Relaxed structures from a DFT study of these cases:
- tricarbonyl(trimethylenemethane)ruthenium adsorbed on a full inhibitor layer of butanethiol (bound by BuSH + OH* → C4H9S* + H2O; 3.8 per nm²) on a disordered RuO2 layer on Ru(0001), with 3.8 OH per nm² (a model of ruthenium's native oxide)
- the reaction [C4H9S]* + Ru(tmm)(CO)3 → [C4H9S]Ru(tmm)(CO)2* + CO (Ru(tmm)(CO)3 = tricarbonyl(trimethylenemethane)ruthenium) at a full inhibitor layer of butanethiol (bound by BuSH + OH* → C4H9S* + H2O; 3.8 per nm²) on a disordered RuO2 layer on Ru(0001), with 3.8 OH per nm² (a model of ruthenium's native oxide)
- the reaction Ru(tmm)(CO)3 → Ru(tmm)(CO)2* + CO (Ru(tmm)(CO)3 = tricarbonyl(trimethylenemethane)ruthenium) at a full inhibitor layer of butanethiol (bound by BuSH + OH* → C4H9S* + H2O; 3.8 per nm²) on a disordered RuO2 layer on Ru(0001), with 3.8 OH per nm² (a model of ruthenium's native oxide)
- tricarbonyl(trimethylenemethane)ruthenium adsorbed on a full inhibitor layer of butanethiol (bound by BuSH + OH* → C4H9S* + H2O; 3.8 per nm²), less one molecule per cell, on a disordered RuO2 layer on Ru(0001), with 3.8 OH per nm² (a model of ruthenium's native oxide)
- the reaction O-H* + Ru(tmm)(CO)3 → O-Ru(CO)3(tmm·H)* (Ru(tmm)(CO)3 = tricarbonyl(trimethylenemethane)ruthenium) at a full inhibitor layer of butanethiol (bound by BuSH + OH* → C4H9S* + H2O; 3.8 per nm²), less one molecule per cell, on a disordered RuO2 layer on Ru(0001), with 3.8 OH per nm² (a model of ruthenium's native oxide)
- the reaction [C4H9S]* + Ru(tmm)(CO)3 → [C4H9S]Ru(tmm)(CO)2* + CO (Ru(tmm)(CO)3 = tricarbonyl(trimethylenemethane)ruthenium) at a full inhibitor layer of butanethiol (bound by BuSH + OH* → C4H9S* + H2O; 3.8 per nm²), less one molecule per cell, on a disordered RuO2 layer on Ru(0001), with 3.8 OH per nm² (a model of ruthenium's native oxide)
- the reaction Ru(tmm)(CO)3 → Ru(tmm)(CO)2* + CO (Ru(tmm)(CO)3 = tricarbonyl(trimethylenemethane)ruthenium) at a full inhibitor layer of butanethiol (bound by BuSH + OH* → C4H9S* + H2O; 3.8 per nm²), less one molecule per cell, on a disordered RuO2 layer on Ru(0001), with 3.8 OH per nm² (a model of ruthenium's native oxide)

They can include metastable forms and reference structures, such as a clean host or a free molecule. Learned potentials proposed many of the starting structures, and made any amorphous part.

A slab (C27H52O33Ru92S5, net moment 2.8 μB), relaxed in r2SCAN+rVV10 with the first 25 atoms held:
209
Lattice="13.485 0 0 -6.7425 11.6784 0 0 0 30" pbc="T T F"
Ru 1.348 0.779 6
Ru 4.045 0.779 6
Ru 6.742 0.779 6
Ru 9.439 0.779 6
Ru 12.136 0.779 6
Ru 0 3.114 6
Ru 2.697 3.114 6
Ru 5.394 3.114 6
Ru 8.091 3.114 6
Ru 10.788 3.114 6
Ru -1.349 5.45 6
Ru 1.348 5.45 6
Ru 4.045 5.45 6
Ru 6.742 5.45 6
Ru 9.439 5.45 6
Ru -2.697 7.786 6
Ru 0 7.786 6
Ru 2.697 7.786 6
Ru 5.394 7.786 6
Ru 8.091 7.786 6
Ru -4.046 10.121 6
Ru -1.349 10.121 6
Ru 1.348 10.121 6
Ru 4.045 10.121 6
Ru 6.742 10.121 6
Ru 5.387 1.561 8.034
Ru 1.343 3.904 8.032
Ru 6.74 3.87 8.039
Ru 9.425 3.871 8.027
Ru -2.676 6.232 8.006
Ru -0.011 6.248 8.032
Ru 5.395 6.229 8.05
Ru 8.084 6.252 8.025
Ru -4.048 8.55 8.044
Ru -1.346 8.569 8.045
Ru 1.353 8.566 8.037
Ru 6.744 8.564 8.031
Ru -5.373 10.918 8.047
Ru -2.708 10.892 8.039
Ru 0.007 1.545 8.055
Ru 8.093 1.536 8.079
Ru 10.773 1.533 8.088
Ru 2.68 1.567 8.073
Ru -1.363 3.891 8.053
Ru 4.044 3.899 8.058
Ru 2.724 6.242 8.056
Ru 4.075 8.591 8.087
Ru -0.01 10.901 8.069
Ru 2.715 10.885 8.099
Ru 5.394 10.907 8.07
Ru 6.771 5.394 10.047
Ru 9.436 5.437 9.988
Ru 1.347 5.529 10.044
Ru 6.665 0.762 10.131
Ru 4.04 0.865 10.132
Ru 8.115 3.04 10.123
Ru 5.374 3.091 10.11
Ru 10.743 3.089 10.085
Ru -0.025 3.174 10.065
Ru 2.612 3.166 10.148
Ru -1.296 5.453 10.146
Ru 4.088 5.47 10.14
Ru -2.696 7.73 10.079
Ru -0.022 7.794 10.118
Ru 2.77 7.798 10.125
Ru 8.157 7.781 10.147
Ru -3.973 10.049 10.117
Ru 1.244 10.025 10.139
Ru -1.313 10.123 10.144
Ru 6.831 10.23 10.073
Ru 1.308 0.833 10.171
Ru 9.408 0.848 10.238
Ru 12.174 0.837 10.156
Ru 5.411 7.695 10.182
Ru 4.248 10.065 10.292
O 2.581 10.726 11.405
O -0.624 4.311 11.698
O 8.779 2.096 11.872
O 9.461 5.132 11.867
O -2.809 9.822 11.874
O 4.004 1.334 12.025
O 6.792 5.071 11.995
O 6.49 0.581 12.084
O 12.086 1.155 12.106
O 2.23 3.423 12.098
O 1.249 6.055 12.053
O 2.998 7.944 12.098
O 1.293 0.965 12.22
O 5.569 7.444 12.156
O 8.39 7.599 12.208
Ru 6.805 8.931 12.244
O 5.059 9.963 12.236
O 4.11 5.287 12.331
Ru 4.114 3.257 12.37
Ru -3.918 11.502 12.376
Ru 6.489 11.347 12.469
Ru -3.042 7.946 12.638
Ru 1.678 9.298 12.646
Ru -2.185 5.43 12.657
Ru -0.257 7.438 12.666
Ru -0.874 10.442 12.8
Ru 7.018 2.32 12.904
O -5.396 10.229 12.911
O 10.87 3.503 12.956
Ru 0.849 4.492 13.144
Ru 8.18 5.761 13.167
Ru 5.732 5.984 13.346
Ru 2.692 6.397 13.372
O 5.439 3.067 13.637
O -1.461 8.618 13.561
O 8.085 3.89 13.835
O -0.597 5.781 13.751
O -3.443 6.401 13.814
O 0.646 10.335 13.802
Ru 11.898 2.07 13.901
Ru 9.45 2.429 13.88
O -0.019 3.059 13.932
O 1.275 7.777 13.868
O 10.426 0.798 14.009
S -2.484 11.507 14.242
O 7.155 6.565 14.548
O 4.359 6.753 14.539
S 7.683 1.176 14.772
S 13.241 0.356 14.872
S 2.194 4.763 14.957
H -3.092 9.319 15.069
H -2.73 5.113 15.264
C -2.936 10.302 15.518
H 4.507 4.509 15.566
O 7.375 9.16 15.637
H 6.286 4.475 15.701
C 6.37 8.623 15.702
S 10.711 2.771 15.838
H 0.144 5.676 15.793
H -3.888 10.642 15.934
H 11.13 0.243 16.018
H -2.141 7.518 16.039
C 3.296 8.808 16.028
O 2.443 9.56 15.954
H -0.854 10.235 16.048
C 10.796 4.543 16.188
H 5.279 10.448 16.229
C 5.379 11.526 16.227
C 5.347 4.504 16.254
C 1.071 5.36 16.273
H 6.059 1.789 16.361
C 7.15 1.841 16.367
Ru 4.808 7.682 16.419
H 7.462 2.879 16.476
H -0.483 7.89 16.474
H -1.714 4.709 16.646
H 8.716 4.736 16.624
C -1.823 10.286 16.56
H 1.535 6.241 16.719
H 0.267 3.445 16.765
H 5.257 3.581 16.83
H 7.315 6.21 16.859
C -1.496 7.8 16.875
C 9.667 4.947 17.125
H -1.845 11.235 17.107
C 5.291 5.629 17.22
H 9.716 6.036 17.248
H 0.774 11.585 17.241
C 0.857 4.22 17.267
H -0.326 1.32 17.414
C 6.432 6.407 17.447
C 7.734 0.957 17.461
H 8.825 1.052 17.458
H 1.818 3.748 17.506
H 3.185 5.438 17.491
C -1.925 9.108 17.526
C 12.675 0.348 17.558
H -1.508 6.982 17.598
C 4.044 6.027 17.769
H -2.949 9.03 17.911
H 6.721 11.347 17.907
C 5.004 8.567 18.033
H 10.959 1.347 18.348
H -0.754 5.166 18.35
H 9.549 3.195 18.37
H 6.589 6.91 18.392
H -1.285 9.309 18.391
C 9.711 4.271 18.492
C 11.589 0.496 18.623
C 0.18 4.645 18.571
H 4.192 11.299 18.621
H 6.096 1.148 18.842
C 7.18 1.317 18.836
H 3.997 6.442 18.77
H 10.718 4.376 18.911
H 7.324 2.387 19.02
H 1.298 6.471 18.973
H -0.102 3.74 19.12
H 7.673 4.704 19.099
O 5.105 9.063 19.063
C 8.692 4.832 19.472
C 1.037 5.532 19.465
H 8.85 5.902 19.634
H 1.968 5.029 19.741
H 0.968 11.117 19.78
C 7.839 0.511 19.947
H 8.913 0.711 19.984
C 12.167 0.703 20.015
H -0.651 1.57 20.036
H 6.005 11.512 20.33
H 8.755 4.333 20.442
H 0.508 5.782 20.387
H 11.384 0.869 20.758
H 7.418 0.752 20.924

A slab (C27H52O33Ru92S5, net moment 1.7 μB), relaxed in r2SCAN+rVV10 with the first 25 atoms held:
209
Lattice="13.485 0 0 -6.7425 11.6784 0 0 0 30" pbc="T T F"
Ru 1.348 0.779 6
Ru 4.045 0.779 6
Ru 6.742 0.779 6
Ru 9.439 0.779 6
Ru 12.136 0.779 6
Ru 0 3.114 6
Ru 2.697 3.114 6
Ru 5.394 3.114 6
Ru 8.091 3.114 6
Ru 10.788 3.114 6
Ru -1.349 5.45 6
Ru 1.348 5.45 6
Ru 4.045 5.45 6
Ru 6.742 5.45 6
Ru 9.439 5.45 6
Ru -2.697 7.786 6
Ru 0 7.786 6
Ru 2.697 7.786 6
Ru 5.394 7.786 6
Ru 8.091 7.786 6
Ru -4.046 10.121 6
Ru -1.349 10.121 6
Ru 1.348 10.121 6
Ru 4.045 10.121 6
Ru 6.742 10.121 6
Ru 5.383 1.561 8.039
Ru 1.347 3.901 8.034
Ru 6.74 3.867 8.026
Ru 9.422 3.868 8.029
Ru -2.674 6.233 8
Ru -0.009 6.248 8.031
Ru 5.392 6.237 8.044
Ru 8.089 6.256 8.017
Ru -4.047 8.553 8.043
Ru -1.343 8.568 8.046
Ru 1.355 8.566 8.04
Ru 6.742 8.563 8.034
Ru -5.372 10.918 8.047
Ru -2.707 10.892 8.041
Ru 0.005 1.547 8.053
Ru 8.096 1.536 8.077
Ru 10.772 1.534 8.09
Ru 2.678 1.57 8.075
Ru -1.364 3.89 8.053
Ru 4.044 3.902 8.066
Ru 2.723 6.244 8.054
Ru 4.081 8.588 8.096
Ru -0.01 10.898 8.07
Ru 2.716 10.885 8.097
Ru 5.393 10.906 8.07
Ru 6.777 5.393 10.018
Ru 9.444 5.442 9.979
Ru 1.351 5.523 10.042
Ru 6.66 0.758 10.127
Ru 4.028 0.866 10.135
Ru 8.102 3.017 10.14
Ru 5.401 3.085 10.118
Ru 10.744 3.089 10.091
Ru -0.027 3.173 10.067
Ru -1.296 5.45 10.137
Ru 4.085 5.47 10.13
Ru -2.696 7.733 10.076
Ru -0.019 7.792 10.125
Ru 2.776 7.792 10.132
Ru 8.162 7.783 10.144
Ru 1.245 10.024 10.142
Ru -3.975 10.055 10.116
Ru -1.317 10.114 10.146
Ru 6.83 10.231 10.076
Ru 1.302 0.834 10.164
Ru 9.405 0.839 10.238
Ru 12.171 0.832 10.157
Ru 2.621 3.174 10.161
Ru 5.415 7.686 10.214
Ru 4.245 10.056 10.292
O 2.59 10.721 11.402
O -0.618 4.324 11.691
O 8.714 2.073 11.888
O 6.851 5.049 11.948
O 9.497 5.167 11.855
O -2.796 9.847 11.863
O 3.993 1.333 12.039
O 6.431 0.64 12.057
O 12.019 1.105 12.114
O 2.273 3.366 12.12
O 1.254 6.038 12.053
O 3.021 7.915 12.107
O 1.256 0.955 12.214
O 5.614 7.408 12.204
O 8.398 7.612 12.213
Ru 6.798 8.921 12.238
O 5.042 9.935 12.237
O 4.079 5.257 12.271
Ru 4.178 3.223 12.407
Ru -3.945 11.506 12.367
Ru 6.463 11.329 12.477
Ru -3.023 7.968 12.634
Ru 1.692 9.274 12.641
Ru -2.167 5.453 12.652
Ru -0.24 7.431 12.673
Ru 6.905 2.541 12.803
Ru -0.856 10.492 12.8
O 10.897 3.497 12.901
O -5.407 10.225 12.907
Ru 0.853 4.473 13.148
Ru 8.196 5.775 13.153
Ru 5.712 5.828 13.324
Ru 2.701 6.357 13.362
O -1.437 8.642 13.54
O 5.502 3.665 13.672
O 8.14 3.892 13.747
Ru 9.483 2.43 13.828
O -0.581 5.764 13.76
O -3.433 6.423 13.805
O 0.668 10.339 13.781
Ru 11.891 2.066 13.883
O 0.019 2.989 13.87
O 1.295 7.757 13.873
O 10.41 0.802 14.096
S -2.498 11.521 14.227
O 4.387 6.621 14.545
S 7.575 1.274 14.588
O 7.118 6.421 14.56
S 13.262 0.364 14.866
S 2.199 4.737 14.957
H -3.094 9.33 15.047
H -2.732 5.138 15.249
O 7.441 9.06 15.502
C -2.938 10.311 15.501
C 6.435 8.526 15.579
S 10.717 2.792 15.812
H 0.156 5.674 15.786
O 2.584 9.649 15.784
H 6.035 4.427 15.888
C 3.391 8.851 15.886
H -3.889 10.646 15.923
H 11.166 0.153 16.023
H -2.16 7.532 16.032
H -0.856 10.225 16.019
H 4.287 4.237 16.108
H 6 1.866 16.237
C 7.093 1.894 16.214
C 10.794 4.562 16.168
H 7.426 2.924 16.332
C 1.092 5.384 16.264
H 5.455 10.455 16.322
C 5.445 11.535 16.255
Ru 4.852 7.684 16.358
H -0.5 7.878 16.48
C -1.821 10.292 16.537
C 5.225 4.443 16.614
H -1.719 4.733 16.632
H 8.709 4.743 16.586
H 1.557 6.289 16.658
H 0.35 3.47 16.836
H 7.252 6.109 16.928
C -1.518 7.807 16.872
H 0.727 11.615 17.035
C 9.654 4.952 17.1
H -1.829 11.247 17.074
H 9.698 6.04 17.236
C 7.69 0.981 17.278
H 8.781 1.076 17.264
H 5.402 3.642 17.34
C 0.899 4.29 17.311
H -0.388 1.476 17.354
C 5.21 5.703 17.396
C 6.4 6.439 17.502
C -1.932 9.124 17.513
C 12.692 0.48 17.555
H 1.872 3.866 17.593
H -1.548 6.993 17.599
H 3.102 5.654 17.675
C 3.991 6.224 17.89
C 5.103 8.675 17.898
H -2.955 9.059 17.901
H 6.783 11.564 17.946
H 10.918 1.413 18.297
H 9.531 3.183 18.319
H -0.794 5.182 18.307
H 6.625 7.027 18.383
H -1.287 9.325 18.376
C 9.688 4.257 18.458
C 11.588 0.606 18.606
C 0.169 4.744 18.576
H 4.236 11.377 18.627
H 6.066 1.152 18.678
C 7.152 1.308 18.668
H 3.957 6.77 18.826
H 7.311 2.37 18.882
H 10.691 4.359 18.889
H 1.147 6.664 18.893
O 5.266 9.228 18.891
H 7.643 4.666 19.059
H -0.063 3.855 19.172
C 8.658 4.797 19.439
C 0.934 5.74 19.437
H 8.806 5.866 19.617
H 0.926 11.075 19.551
C 7.807 0.462 19.751
H 8.882 0.652 19.793
H 1.885 5.323 19.775
C 12.138 0.885 19.996
H -0.713 1.776 19.995
H 12.746 0.049 20.349
H 0.356 6.01 20.323
H 8.721 4.286 20.402
H 7.389 0.676 20.737
H 11.339 1.049 20.722

A slab (C27H52O33Ru92S5, net moment 1.3 μB), relaxed in r2SCAN+rVV10 with the first 25 atoms held:
209
Lattice="13.485 0 0 -6.7425 11.6784 0 0 0 30" pbc="T T F"
Ru 1.348 0.779 6
Ru 4.045 0.779 6
Ru 6.742 0.779 6
Ru 9.439 0.779 6
Ru 12.136 0.779 6
Ru 0 3.114 6
Ru 2.697 3.114 6
Ru 5.394 3.114 6
Ru 8.091 3.114 6
Ru 10.788 3.114 6
Ru -1.349 5.45 6
Ru 1.348 5.45 6
Ru 4.045 5.45 6
Ru 6.742 5.45 6
Ru 9.439 5.45 6
Ru -2.697 7.786 6
Ru 0 7.786 6
Ru 2.697 7.786 6
Ru 5.394 7.786 6
Ru 8.091 7.786 6
Ru -4.046 10.121 6
Ru -1.349 10.121 6
Ru 1.348 10.121 6
Ru 4.045 10.121 6
Ru 6.742 10.121 6
Ru 5.392 1.56 8.032
Ru 1.345 3.898 8.025
Ru 9.425 3.877 8.028
Ru -2.68 6.228 8.014
Ru -0.02 6.245 8.028
Ru 2.726 6.236 8.049
Ru 8.077 6.242 8.034
Ru -4.046 8.549 8.04
Ru -1.348 8.571 8.042
Ru 1.353 8.566 8.028
Ru 6.747 8.564 8.031
Ru -5.375 10.918 8.042
Ru -2.708 10.89 8.039
Ru 0.002 1.545 8.059
Ru 8.094 1.539 8.085
Ru 10.778 1.532 8.09
Ru 2.683 1.571 8.075
Ru -1.358 3.895 8.052
Ru 4.043 3.898 8.06
Ru 6.745 3.878 8.052
Ru 5.399 6.219 8.057
Ru 4.071 8.594 8.074
Ru -0.011 10.903 8.065
Ru 2.717 10.89 8.098
Ru 5.396 10.911 8.067
Ru 9.425 5.428 10.011
Ru 1.339 5.523 10.023
Ru 6.673 0.763 10.138
Ru 4.047 0.857 10.118
Ru 8.128 3.045 10.129
Ru 5.368 3.09 10.106
Ru 10.744 3.095 10.069
Ru -0.021 3.18 10.064
Ru 6.757 5.386 10.095
Ru -2.696 7.726 10.082
Ru 5.409 7.7 10.146
Ru -0.017 7.798 10.099
Ru 2.766 7.799 10.099
Ru 8.162 7.767 10.131
Ru -3.986 10.045 10.115
Ru 1.246 10.027 10.127
Ru 6.831 10.268 10.079
Ru 1.318 0.842 10.162
Ru 12.182 0.837 10.188
Ru 9.413 0.859 10.245
Ru 2.616 3.164 10.164
Ru -1.299 5.455 10.171
Ru 4.09 5.465 10.154
Ru -1.313 10.128 10.15
Ru 4.247 10.062 10.283
O 2.588 10.743 11.39
O -0.67 4.254 11.709
O 8.853 2.121 11.901
O 9.436 5.046 11.898
O -2.796 9.814 11.854
O 4.02 1.296 12.004
O 1.185 6.023 12.005
O 6.541 0.557 12.089
O 2.202 3.421 12.111
O 6.741 4.99 12.085
O 5.603 7.453 12.071
O 8.403 7.584 12.149
O 2.973 7.97 12.075
O 1.309 0.974 12.205
O 12.071 1.165 12.153
Ru 6.819 8.922 12.227
O 5.068 9.964 12.233
Ru 4.095 3.232 12.352
O 4.073 5.283 12.351
Ru 6.501 11.355 12.409
Ru -3.917 11.489 12.368
Ru -0.306 7.426 12.614
Ru -3.062 7.939 12.633
Ru 1.644 9.345 12.618
Ru -2.215 5.403 12.679
Ru -0.886 10.412 12.789
Ru 7.093 2.251 12.946
O -5.405 10.232 12.907
Ru 0.838 4.488 13.156
Ru 8.155 5.743 13.189
O 10.908 3.58 13.271
Ru 2.599 6.429 13.278
Ru 5.681 5.988 13.441
O 5.424 2.832 13.545
O -1.469 8.601 13.549
O -0.605 5.797 13.736
O -3.455 6.4 13.805
O 1.22 7.813 13.782
O 0.646 10.385 13.796
O 8.089 3.867 13.888
Ru 11.92 2.024 14.016
Ru 9.492 2.416 13.99
O 0.006 3.095 13.978
H 4.379 8.01 13.996
O 10.482 0.762 14.183
S -2.503 11.386 14.265
O 7.23 6.863 14.376
O 4.24 7.142 14.414
H 5.085 9.775 14.622
H -3.73 9.376 14.817
S 0.027 0.584 14.946
S 7.696 1.208 14.906
S 2.261 4.805 14.935
C 5.56 4.834 14.884
H 2.724 9.7 15.262
H -2.313 4.991 15.407
C -3.081 10.061 15.377
H 0.043 6.994 15.73
H -2.196 9.504 15.689
C 5.365 9.604 15.659
O 5.425 4.362 15.921
H 6.416 9.713 15.879
S 10.724 2.693 15.971
H 0.226 4.58 16.071
H -4.6 11.347 16.139
H 5.13 1.961 16.282
H 7.342 3.176 16.251
C -2.573 4.463 16.322
H 8.814 4.904 16.285
C 1.093 5.203 16.298
C 3.038 9.55 16.291
C 7.268 2.105 16.423
C 0.701 6.651 16.528
H 1.591 7.282 16.486
C -3.843 10.67 16.543
Ru 4.502 7.8 16.59
C 13.147 0.558 16.738
C 4.374 9.858 16.655
H -5.133 8.964 16.786
H 12.07 0.487 16.881
H -0.118 2.684 16.937
C 5.92 1.698 16.99
H -1.718 4.517 17.002
C 9.659 5.039 16.967
H 9.802 6.121 17.044
H 2.254 9.623 17.034
H 5.885 0.608 17.113
H 8.078 1.814 17.103
C 6.135 7.026 17.056
H -3.163 11.284 17.143
H 6.855 11.329 17.138
H 1.589 4.791 17.18
H 1.331 1.784 17.328
C 0.24 1.778 17.432
C -4.503 9.603 17.415
O 7.133 6.682 17.522
H -2.84 8.202 17.517
H -0.398 8.938 17.547
H -1.011 6.448 17.837
C 3.619 6.627 17.767
C 0.015 6.829 17.885
C 4.746 9.412 17.98
H 3.543 2.64 18.083
H -5.171 10.097 18.129
H 5.893 3.452 18.231
C -3.515 8.741 18.186
C 5.672 2.385 18.331
H 9.208 3.383 18.278
C 9.337 4.468 18.347
C 0.006 8.287 18.328
H 5.768 9.559 18.311
H 1.023 8.62 18.545
O 3.187 5.982 18.624
H 0.533 6.233 18.644
H 8.374 4.871 18.666
C 4.238 2.217 18.813
H -4.039 7.999 18.791
H 3.999 9.461 18.765
H 3.981 1.162 18.949
C -0.156 1.811 18.906
H -2.901 9.353 18.85
H 12.236 1.847 18.977
H 6.372 1.992 19.076
H 0.172 3.94 19.165
H -2.127 4.321 19.164
H -0.592 8.429 19.229
H 0.151 0.876 19.388
C 10.395 4.781 19.399
H -2.927 5.859 19.484
H 1.546 2.946 19.631
C 0.455 2.997 19.639
H 4.075 2.728 19.763
H 10.095 4.411 20.38
H 0.127 3.039 20.679

A slab (C26H52O32Ru92S5, net moment 1.9 μB), relaxed in r2SCAN+rVV10 with the first 25 atoms held:
207
Lattice="13.485 0 0 -6.7425 11.6784 0 0 0 30" pbc="T T F"
Ru 1.348 0.779 6
Ru 4.045 0.779 6
Ru 6.742 0.779 6
Ru 9.439 0.779 6
Ru 12.136 0.779 6
Ru 0 3.114 6
Ru 2.697 3.114 6
Ru 5.394 3.114 6
Ru 8.091 3.114 6
Ru 10.788 3.114 6
Ru -1.349 5.45 6
Ru 1.348 5.45 6
Ru 4.045 5.45 6
Ru 6.742 5.45 6
Ru 9.439 5.45 6
Ru -2.697 7.786 6
Ru 0 7.786 6
Ru 2.697 7.786 6
Ru 5.394 7.786 6
Ru 8.091 7.786 6
Ru -4.046 10.121 6
Ru -1.349 10.121 6
Ru 1.348 10.121 6
Ru 4.045 10.121 6
Ru 6.742 10.121 6
Ru 5.388 1.558 8.043
Ru 1.346 3.896 8.027
Ru 6.738 3.866 8.029
Ru 9.421 3.871 8.025
Ru -2.673 6.232 8.005
Ru -0.016 6.246 8.028
Ru 2.723 6.241 8.045
Ru 5.391 6.237 8.042
Ru 8.088 6.255 8.015
Ru -4.048 8.553 8.042
Ru -1.343 8.572 8.045
Ru 1.356 8.567 8.034
Ru 6.744 8.562 8.038
Ru -5.376 10.919 8.045
Ru -2.708 10.893 8.048
Ru 0.001 1.546 8.058
Ru 8.093 1.534 8.083
Ru 10.775 1.531 8.093
Ru 2.686 1.568 8.08
Ru -1.36 3.894 8.053
Ru 4.044 3.899 8.062
Ru 4.08 8.59 8.089
Ru -0.012 10.9 8.074
Ru 2.716 10.888 8.099
Ru 5.396 10.909 8.07
Ru 6.774 5.4 10.016
Ru 9.443 5.439 9.98
Ru 1.343 5.518 10.023
Ru 6.666 0.762 10.148
Ru 8.104 3.025 10.136
Ru 5.386 3.088 10.116
Ru 10.739 3.092 10.075
Ru -0.023 3.174 10.069
Ru 4.085 5.469 10.127
Ru -2.696 7.73 10.076
Ru -0.018 7.795 10.11
Ru 2.771 7.793 10.11
Ru 8.166 7.768 10.139
Ru -3.987 10.048 10.117
Ru 1.244 10.025 10.139
Ru 6.833 10.258 10.083
Ru 1.315 0.837 10.156
Ru 12.176 0.831 10.184
Ru 4.042 0.864 10.15
Ru 9.406 0.853 10.248
Ru 2.62 3.174 10.156
Ru -1.299 5.456 10.164
Ru 5.405 7.686 10.199
Ru -1.317 10.117 10.166
Ru 4.247 10.055 10.288
O 2.594 10.732 11.394
O -0.663 4.265 11.707
O -2.814 9.822 11.848
O 8.774 2.115 11.898
O 6.872 5.022 11.942
O 9.515 5.119 11.857
O 1.19 5.999 12.012
O 6.476 0.649 12.104
O 4.014 1.325 12.065
O 2.256 3.364 12.113
O 2.986 7.926 12.09
O 1.285 0.939 12.2
O 12.023 1.12 12.152
O 5.595 7.415 12.192
O 8.413 7.597 12.195
Ru 6.818 8.909 12.234
O 5.055 9.933 12.232
O 4.07 5.267 12.277
Ru 4.155 3.227 12.398
Ru 6.474 11.332 12.435
Ru -3.917 11.5 12.393
Ru -0.282 7.406 12.63
Ru -3.017 7.946 12.638
Ru 1.663 9.312 12.633
Ru -2.173 5.413 12.686
Ru -0.854 10.488 12.821
Ru 6.991 2.443 12.875
O -5.412 10.224 12.914
O 10.898 3.535 13.156
Ru 0.852 4.45 13.153
Ru 8.21 5.759 13.153
Ru 5.742 5.821 13.276
Ru 2.619 6.366 13.282
O -1.425 8.634 13.53
O 5.535 3.561 13.628
O 8.145 3.903 13.774
O -0.571 5.764 13.763
O -3.43 6.405 13.818
O 1.245 7.782 13.802
O 0.698 10.431 13.779
O 0.002 3.031 13.933
Ru 11.882 2.016 13.989
Ru 9.47 2.447 13.968
H 4.492 7.751 14.079
O 10.407 0.781 14.224
S -2.514 11.387 14.287
O 4.303 6.864 14.431
O 7.117 6.494 14.484
H 5.238 9.48 14.584
H -3.656 9.32 14.804
S -0.05 0.506 14.915
S 7.506 1.454 14.891
S 2.293 4.718 14.925
H 2.874 9.468 15.189
H -2.313 5.038 15.399
C -3.066 10.039 15.386
C 5.502 9.306 15.626
H 0.077 6.879 15.708
H -2.165 9.53 15.73
H 4.861 2.256 15.822
H 6.991 3.622 15.787
S 10.716 2.728 15.93
H 6.553 9.408 15.858
H 0.281 4.456 16.094
H -4.713 11.199 16.084
C 6.948 2.606 16.185
C 3.165 9.328 16.227
C -2.532 4.482 16.309
C 1.136 5.102 16.304
H 8.86 4.921 16.395
C 0.722 6.547 16.521
H 1.609 7.182 16.486
C -3.906 10.604 16.521
Ru 4.554 7.541 16.586
C 4.505 9.602 16.604
C 12.964 0.395 16.68
C 5.556 2.24 16.666
H 11.877 0.352 16.758
H -5.036 8.786 16.789
H -1.643 4.506 16.944
H -0.163 2.505 16.959
H 7.682 2.515 16.991
C 9.738 5.039 17.035
H 2.372 9.446 16.953
H 5.558 1.215 17.055
H 9.881 6.12 17.143
C 6.143 6.704 17.103
H 6.625 11.139 17.062
H -3.298 11.291 17.121
H 1.649 4.711 17.186
H 5.006 4.208 17.312
C -4.485 9.503 17.41
H 1.156 1.472 17.468
C 0.065 1.559 17.459
H 2.974 2.749 17.452
O 7.121 6.356 17.605
H -2.715 8.252 17.598
H -0.269 8.871 17.559
C 5.063 3.202 17.74
H -1.035 6.426 17.778
C 3.572 6.541 17.83
C 0.011 6.737 17.864
C 4.846 9.174 17.941
H -5.218 9.956 18.087
C -3.442 8.763 18.233
C 3.698 2.792 18.27
H 9.414 3.328 18.312
C 0.08 8.183 18.336
H 5.87 9.287 18.28
C 9.492 4.417 18.41
H 5.789 3.254 18.559
H 0.464 6.093 18.625
H 1.11 8.453 18.578
H 3.736 1.799 18.729
H 4.094 9.268 18.718
H 8.524 4.763 18.775
O 3.064 6.07 18.757
C -0.471 1.594 18.889
H 11.941 1.814 18.859
H -3.911 8.009 18.867
H -2.889 9.453 18.876
H 3.326 3.496 19.014
H -1.932 4.379 19.132
H -0.528 8.346 19.228
H 13.109 0.6 19.341
H 0.25 3.606 19.276
C 10.572 4.752 19.432
H -2.825 5.833 19.568
C 0.258 2.62 19.748
H 1.303 2.338 19.887
H 10.344 4.311 20.404
H -0.201 2.719 20.733
